Relaxed structures: P4mm PbTiO3(100) on I-4 Hg2GeSe4(001)

4 cells of PbTiO3(100) on 2 of Hg2GeSe4(001), with [011] along [010]; the film is strained by +4.0% and −2.0% in the plane and −0.8% along its normal. The learned potential PET-MAD placed the film on the substrate, for up to three pairs of terminations. DFT then relaxed up to 6 Å on each side of the interface, with the rest of the substrate held and the rest of the film rigid, and the same atoms of each slab alone.

The interface (8 Ge, 16 Hg, 60 O, 20 Pb, 32 Se and 20 Ti atoms), relaxed in r2SCAN+rVV10:
156
Lattice="0 5.7278 0 -11.4556 0 0 0 0 53.76" pbc="T T F"
Hg -2.869 0 6.773
Se -10.265 1.366 6.898
Se -6.923 4.375 6.893
Se -4.727 1.613 7.022
Se -1.006 4.122 7.025
Hg -8.589 2.868 8.256
Ge -11.277 0.021 8.461
Ge -5.908 5.713 8.459
Hg -2.868 2.866 8.763
Se -1.426 1.017 9.979
Se -7.272 1.161 9.982
Se -9.914 4.573 9.98
Se -4.305 4.714 9.977
Hg -5.728 2.864 11.313
Hg 0 2.864 11.313
Se -9.679 1.368 12.653
Se -3.952 1.368 12.653
Se -7.504 4.359 12.653
Se -1.776 4.359 12.653
Hg -5.728 0 14.146
Hg 0 0 14.146
Ge -8.592 2.864 14.146
Ge -2.864 2.864 14.146
Se -7.096 1.776 15.64
Se -1.368 1.776 15.64
Se -10.087 3.952 15.64
Se -4.359 3.952 15.64
Hg -8.592 0 16.979
Hg -2.864 0 16.979
Se -10.368 1.496 18.318
Se -4.64 1.496 18.318
Se -6.815 4.232 18.318
Se -1.088 4.232 18.318
Ge -5.728 0 19.812
Ge 0 0 19.812
Hg -8.592 2.864 19.812
Hg -2.864 2.864 19.812
Se -7.223 1.088 21.306
Se -1.496 1.088 21.306
Se -9.96 4.64 21.306
Se -4.232 4.64 21.306
Hg -11.425 2.841 22.638
Hg -5.676 2.821 22.622
Se -1.82 4.25 23.925
Se -7.513 4.361 23.903
Se -9.697 1.316 23.988
Se -3.936 1.423 24.039
Hg -5.62 5.459 25.337
Hg -0.332 0.079 25.371
Ge -8.576 2.839 25.395
Ge -2.859 2.873 25.624
Se -6.896 1.885 26.803
Se -10.16 3.98 26.816
Se -1.253 1.849 26.996
Se -3.917 4.458 26.992
Hg -8.479 5.713 27.476
O -11.414 5.677 29.576
O -5.683 0.025 29.653
O -8.48 0.294 29.702
O -5.73 2.927 29.682
O -8.593 3.112 29.651
Ti -4.546 4.414 29.747
O -2.869 5.651 29.719
Ti -1.716 1.343 29.756
Ti -7.349 1.821 29.805
O -2.861 2.725 29.787
O -0.036 2.835 29.788
Ti -10.361 4.196 29.793
Pb -10.385 1.319 31.487
Pb -4.578 1.596 31.474
Pb -1.799 4.234 31.502
Pb -7.494 4.636 31.5
O -1.363 1.308 31.598
O -7.12 1.593 31.604
O -4.286 4.285 31.594
O -9.996 4.412 31.596
O -5.732 0.036 33.521
O -8.561 0.111 33.506
Ti -1.707 1.415 33.547
O -2.851 2.833 33.486
O -11.446 2.899 33.518
O -11.439 0.031 33.574
Ti -7.437 1.573 33.567
O -5.72 2.909 33.573
O -8.594 2.968 33.562
Ti -10.308 4.308 33.56
Ti -4.589 4.37 33.553
O -2.861 5.715 33.553
Pb -10.425 1.497 35.459
O -7.103 1.475 35.46
Pb -4.697 1.497 35.459
O -1.375 1.475 35.46
O -9.967 4.339 35.46
O -4.239 4.339 35.46
Pb -7.561 4.361 35.459
Pb -1.833 4.361 35.459
O -11.44 0.044 37.391
O -8.562 0.016 37.39
O -5.712 0.044 37.391
O -2.834 0.016 37.39
Ti -7.43 1.493 37.389
Ti -1.702 1.493 37.389
O -11.426 2.88 37.39
O -8.576 2.908 37.391
O -5.698 2.88 37.39
O -2.848 2.908 37.391
Ti -10.294 4.357 37.389
Ti -4.566 4.357 37.389
Pb -10.425 1.497 39.322
O -7.103 1.475 39.323
Pb -4.697 1.497 39.322
O -1.375 1.475 39.323
O -9.967 4.339 39.323
O -4.239 4.339 39.323
Pb -7.561 4.361 39.322
Pb -1.833 4.361 39.322
O -11.44 0.044 41.255
O -8.562 0.016 41.253
O -5.712 0.044 41.255
O -2.834 0.016 41.253
Ti -7.43 1.493 41.253
Ti -1.702 1.493 41.253
O -11.426 2.88 41.253
O -8.576 2.908 41.255
O -5.698 2.88 41.253
O -2.848 2.908 41.255
Ti -10.294 4.357 41.253
Ti -4.566 4.357 41.253
Pb -10.447 1.513 43.132
Pb -4.72 1.513 43.132
Pb -7.583 4.377 43.132
Pb -1.856 4.377 43.132
O -7.089 1.464 43.166
O -1.361 1.464 43.166
O -9.953 4.327 43.166
O -4.225 4.327 43.166
O -11.41 0.088 45.136
O -5.683 0.088 45.136
O -11.411 2.854 45.132
O -5.684 2.854 45.132
O -8.546 2.952 45.136
O -2.819 2.952 45.136
O -8.547 5.718 45.132
O -2.82 5.718 45.132
Ti -7.427 1.488 45.161
Ti -1.699 1.488 45.161
Ti -10.291 4.352 45.161
Ti -4.563 4.352 45.161
Pb -10.583 1.501 46.921
Pb -4.856 1.501 46.921
Pb -7.719 4.365 46.921
Pb -1.992 4.365 46.921
O -7.095 1.465 46.985
O -1.367 1.465 46.985
O -9.959 4.329 46.985
O -4.231 4.329 46.985

The strained slab of P4mm PbTiO3(100) alone (60 O, 20 Pb and 20 Ti atoms), relaxed in r2SCAN+rVV10:
100
Lattice="0 5.7278 0 -11.4556 0 0 0 0 30.72" pbc="T T F"
O -5.707 0.214 6.667
O -2.797 0.206 6.698
O -11.435 2.747 6.671
O -8.524 2.747 6.701
O -2.846 3.058 6.786
O -11.355 5.545 6.848
O -8.575 5.62 6.783
Ti -7.432 1.266 6.876
Ti -1.702 1.688 6.875
O -5.624 3.147 6.852
Ti -10.223 4.161 6.886
Ti -4.493 4.536 6.887
Pb -10.35 1.333 8.52
Pb -4.621 1.643 8.52
Pb -7.43 4.103 8.522
Pb -1.703 4.583 8.525
O -7.123 1.453 8.673
O -1.396 1.499 8.673
O -9.966 4.119 8.679
O -4.236 4.57 8.68
O -5.68 2.986 10.547
O -11.412 5.697 10.545
O -8.578 0.011 10.617
O -8.557 2.865 10.646
O -2.851 2.942 10.611
Ti -10.281 4.276 10.646
Ti -4.554 4.421 10.646
O -5.713 0.101 10.669
O -2.826 0.087 10.654
Ti -7.437 1.411 10.65
Ti -1.708 1.553 10.65
O -11.437 2.854 10.669
Pb -10.407 1.498 12.542
O -7.085 1.476 12.543
Pb -4.679 1.498 12.542
O -1.357 1.476 12.543
O -9.949 4.34 12.543
O -4.221 4.34 12.543
Pb -7.543 4.362 12.542
Pb -1.816 4.362 12.542
O -11.422 0.045 14.475
O -8.544 0.017 14.474
O -5.694 0.045 14.475
O -2.817 0.017 14.474
Ti -7.413 1.494 14.473
Ti -1.685 1.494 14.473
O -11.408 2.88 14.474
O -8.558 2.909 14.475
O -5.68 2.88 14.474
O -2.83 2.909 14.475
Ti -10.276 4.358 14.473
Ti -4.549 4.358 14.473
Pb -10.407 1.498 16.406
O -7.085 1.476 16.407
Pb -4.679 1.498 16.406
O -1.357 1.476 16.407
O -9.949 4.34 16.407
O -4.221 4.34 16.407
Pb -7.543 4.362 16.406
Pb -1.816 4.362 16.406
O -11.422 0.045 18.338
O -8.544 0.017 18.337
O -5.694 0.045 18.338
O -2.817 0.017 18.337
Ti -7.413 1.494 18.336
Ti -1.685 1.494 18.336
O -11.408 2.88 18.337
O -8.558 2.909 18.338
O -5.68 2.88 18.337
O -2.83 2.909 18.338
Ti -10.276 4.358 18.336
Ti -4.549 4.358 18.336
Pb -10.43 1.514 20.216
Pb -4.702 1.514 20.216
Pb -7.566 4.378 20.216
Pb -1.838 4.378 20.216
O -7.072 1.464 20.25
O -1.344 1.464 20.25
O -9.935 4.328 20.25
O -4.208 4.328 20.25
O -11.393 0.089 22.22
O -5.665 0.089 22.22
Ti -7.409 1.489 22.245
Ti -1.681 1.489 22.245
O -11.394 2.855 22.216
O -5.666 2.855 22.216
O -8.529 2.953 22.22
O -2.801 2.953 22.22
Ti -10.273 4.353 22.245
Ti -4.545 4.353 22.245
O -8.53 5.719 22.216
O -2.802 5.719 22.216
Pb -10.566 1.502 24.005
Pb -4.838 1.502 24.005
Pb -7.702 4.366 24.005
Pb -1.974 4.366 24.005
O -7.077 1.466 24.068
O -1.35 1.466 24.068
O -9.941 4.33 24.068
O -4.214 4.33 24.068

The interface (8 Ge, 16 Hg, 60 O, 20 Pb, 32 Se and 20 Ti atoms), relaxed in r2SCAN+rVV10:
156
Lattice="0 5.7278 0 -11.4556 0 0 0 0 53.76" pbc="T T F"
Hg -2.869 0 6.609
Se -10.265 1.366 6.734
Se -6.923 4.375 6.73
Se -4.727 1.613 6.859
Se -1.006 4.122 6.862
Hg -8.589 2.868 8.092
Ge -11.277 0.021 8.298
Ge -5.908 5.713 8.296
Hg -2.868 2.866 8.6
Se -1.426 1.017 9.816
Se -7.272 1.161 9.818
Se -9.914 4.573 9.816
Se -4.305 4.714 9.814
Hg -5.728 2.864 11.15
Hg 0 2.864 11.15
Se -9.679 1.368 12.489
Se -3.952 1.368 12.489
Se -7.504 4.359 12.489
Se -1.776 4.359 12.489
Hg -5.728 0 13.983
Hg 0 0 13.983
Ge -8.592 2.864 13.983
Ge -2.864 2.864 13.983
Se -7.096 1.776 15.476
Se -1.368 1.776 15.476
Se -10.087 3.952 15.476
Se -4.359 3.952 15.476
Hg -8.592 0 16.816
Hg -2.864 0 16.816
Se -10.368 1.496 18.155
Se -4.64 1.496 18.155
Se -6.815 4.232 18.155
Se -1.088 4.232 18.155
Ge -5.728 0 19.648
Ge 0 0 19.648
Hg -8.592 2.864 19.648
Hg -2.864 2.864 19.648
Se -7.223 1.088 21.142
Se -1.496 1.088 21.142
Se -9.96 4.64 21.142
Se -4.232 4.64 21.142
Hg -11.447 2.855 22.471
Hg -5.738 2.87 22.469
Se -9.68 1.35 23.828
Se -3.919 1.432 23.77
Se -1.789 4.308 23.784
Se -7.469 4.406 23.832
Hg -0.16 0.056 25.246
Hg -5.445 5.596 25.234
Ge -8.561 2.867 25.257
Ge -2.841 2.856 25.385
Se -6.96 1.851 26.747
Se -1.442 1.679 26.833
Se -10.143 3.896 26.753
Se -4.246 3.993 26.867
Hg -8.532 0.021 27.467
O -2.995 0.116 29.848
Pb -2.503 2.54 29.754
O -5.946 3.019 29.847
O -8.815 5.465 29.757
Pb -5.24 5.613 29.838
Pb -8.217 2.94 29.892
O -0.229 2.892 29.856
Pb -11.215 5.322 29.914
O -7.343 1.403 31.613
Ti -5.597 2.869 31.648
O -10.195 1.255 31.651
O -4.498 1.405 31.67
O -1.603 1.478 31.723
Ti -11.342 2.702 31.669
O -10.198 4.208 31.703
O -7.368 4.22 31.739
O -1.529 4.312 31.743
O -4.433 4.361 31.675
Ti -8.493 5.715 31.662
Ti -2.719 5.658 31.701
O -5.935 2.819 33.641
O -8.783 5.668 33.63
Pb -5.46 0.041 33.661
O -3.076 0.009 33.654
Pb -2.579 2.813 33.666
O -0.195 2.798 33.656
Pb -8.315 2.9 33.671
Pb -11.183 5.653 33.677
O -10.192 1.366 35.562
O -7.314 1.395 35.563
O -4.464 1.366 35.562
O -1.586 1.395 35.563
Ti -11.324 2.844 35.561
Ti -5.596 2.844 35.561
O -7.328 4.23 35.562
O -1.6 4.23 35.562
O -10.178 4.258 35.563
O -4.45 4.258 35.563
Ti -8.46 5.708 35.561
Ti -2.732 5.708 35.561
Pb -8.329 2.847 37.494
O -5.923 2.826 37.495
Pb -2.601 2.847 37.494
O -0.196 2.826 37.495
Pb -11.193 5.711 37.494
O -8.787 5.69 37.495
Pb -5.465 5.711 37.494
O -3.059 5.69 37.495
O -10.192 1.366 39.425
O -7.314 1.395 39.426
O -4.464 1.366 39.425
O -1.586 1.395 39.426
Ti -11.324 2.844 39.424
Ti -5.596 2.844 39.424
O -7.328 4.23 39.425
O -1.6 4.23 39.425
O -10.178 4.258 39.426
O -4.45 4.258 39.426
Ti -8.46 5.708 39.424
Ti -2.732 5.708 39.424
Pb -8.329 2.847 41.357
O -5.923 2.826 41.358
Pb -2.601 2.847 41.357
O -0.196 2.826 41.358
Pb -11.193 5.711 41.357
O -8.787 5.69 41.358
Pb -5.465 5.711 41.357
O -3.059 5.69 41.358
O -10.177 1.394 43.27
O -7.307 1.388 43.272
O -4.449 1.394 43.27
O -1.579 1.388 43.272
Ti -11.307 2.834 43.251
Ti -5.579 2.834 43.251
O -10.171 4.252 43.272
O -7.313 4.258 43.27
O -4.443 4.252 43.272
O -1.585 4.258 43.27
Ti -8.443 5.698 43.251
Ti -2.715 5.698 43.251
O -5.897 2.823 45.216
O -0.169 2.823 45.216
O -8.761 5.687 45.216
O -3.033 5.687 45.216
Pb -8.398 2.847 45.373
Pb -2.671 2.847 45.373
Pb -11.262 5.711 45.373
Pb -5.535 5.711 45.373
Ti -11.333 2.835 47.012
Ti -5.605 2.835 47.012
Ti -8.469 5.699 47.012
Ti -2.741 5.699 47.012
O -10.181 1.417 47.138
O -7.316 1.372 47.141
O -4.453 1.417 47.138
O -1.589 1.372 47.141
O -10.18 4.236 47.141
O -4.452 4.236 47.141
O -7.317 4.28 47.138
O -1.589 4.28 47.138

The strained slab of P4mm PbTiO3(100) alone (60 O, 20 Pb and 20 Ti atoms), relaxed in r2SCAN+rVV10:
100
Lattice="0 5.7278 0 -11.4556 0 0 0 0 30.72" pbc="T T F"
Pb -11.059 0.145 6.745
Pb -5.331 0.136 6.745
O -8.787 0.217 6.708
O -3.06 0.213 6.708
O -5.923 2.586 6.709
O -0.196 2.583 6.71
Pb -8.194 2.663 6.744
Pb -2.466 2.658 6.746
Ti -11.327 2.873 8.534
Ti -5.6 2.868 8.533
O -10.105 4.239 8.475
O -4.379 4.239 8.475
O -7.246 4.278 8.485
O -1.516 4.274 8.487
Ti -8.463 5.669 8.533
Ti -2.735 5.665 8.533
O -10.288 1.3 8.638
O -4.56 1.299 8.637
O -7.424 1.492 8.636
O -1.696 1.486 8.634
O -5.928 2.847 10.518
O -0.199 2.844 10.518
O -8.793 5.658 10.518
O -3.067 5.655 10.518
Pb -11.179 0.023 10.552
Pb -5.453 0.018 10.553
Pb -8.313 2.855 10.552
Pb -2.586 2.854 10.552
O -10.187 1.37 12.433
O -7.309 1.399 12.435
O -4.46 1.37 12.433
O -1.582 1.399 12.435
Ti -11.319 2.848 12.433
Ti -5.591 2.848 12.433
O -7.323 4.234 12.433
O -1.596 4.234 12.433
O -10.173 4.263 12.435
O -4.446 4.263 12.435
Ti -8.455 5.712 12.433
Ti -2.727 5.712 12.433
O -5.919 2.83 14.366
O -0.191 2.83 14.366
Pb -8.324 2.851 14.366
Pb -2.597 2.851 14.366
Pb -11.188 5.715 14.366
O -8.783 5.694 14.366
Pb -5.46 5.715 14.366
O -3.055 5.694 14.366
O -10.187 1.37 16.297
O -7.309 1.399 16.298
O -4.46 1.37 16.297
O -1.582 1.399 16.298
Ti -11.319 2.848 16.296
Ti -5.591 2.848 16.296
O -7.323 4.234 16.297
O -1.596 4.234 16.297
O -10.173 4.263 16.298
O -4.446 4.263 16.298
Ti -8.455 5.712 16.296
Ti -2.727 5.712 16.296
O -5.919 2.83 18.23
O -0.191 2.83 18.23
Pb -8.324 2.851 18.229
Pb -2.597 2.851 18.229
Pb -11.188 5.715 18.229
O -8.783 5.694 18.23
Pb -5.46 5.715 18.229
O -3.055 5.694 18.23
O -10.172 1.398 20.142
O -7.303 1.392 20.144
O -4.445 1.398 20.142
O -1.575 1.392 20.144
Ti -11.302 2.838 20.122
Ti -5.574 2.838 20.122
O -10.166 4.256 20.144
O -7.309 4.262 20.142
O -4.439 4.256 20.144
O -1.581 4.262 20.142
Ti -8.438 5.702 20.122
Ti -2.711 5.702 20.122
O -5.892 2.827 22.088
O -0.164 2.827 22.088
O -8.756 5.691 22.088
O -3.028 5.691 22.088
Pb -8.394 2.852 22.245
Pb -2.666 2.852 22.245
Pb -11.258 5.715 22.245
Pb -5.53 5.715 22.245
Ti -11.328 2.839 23.883
Ti -5.6 2.839 23.883
Ti -8.464 5.703 23.883
Ti -2.736 5.703 23.883
O -10.177 1.421 24.009
O -7.312 1.376 24.013
O -4.449 1.421 24.009
O -1.584 1.376 24.013
O -10.176 4.24 24.013
O -4.448 4.24 24.013
O -7.313 4.285 24.009
O -1.585 4.285 24.009
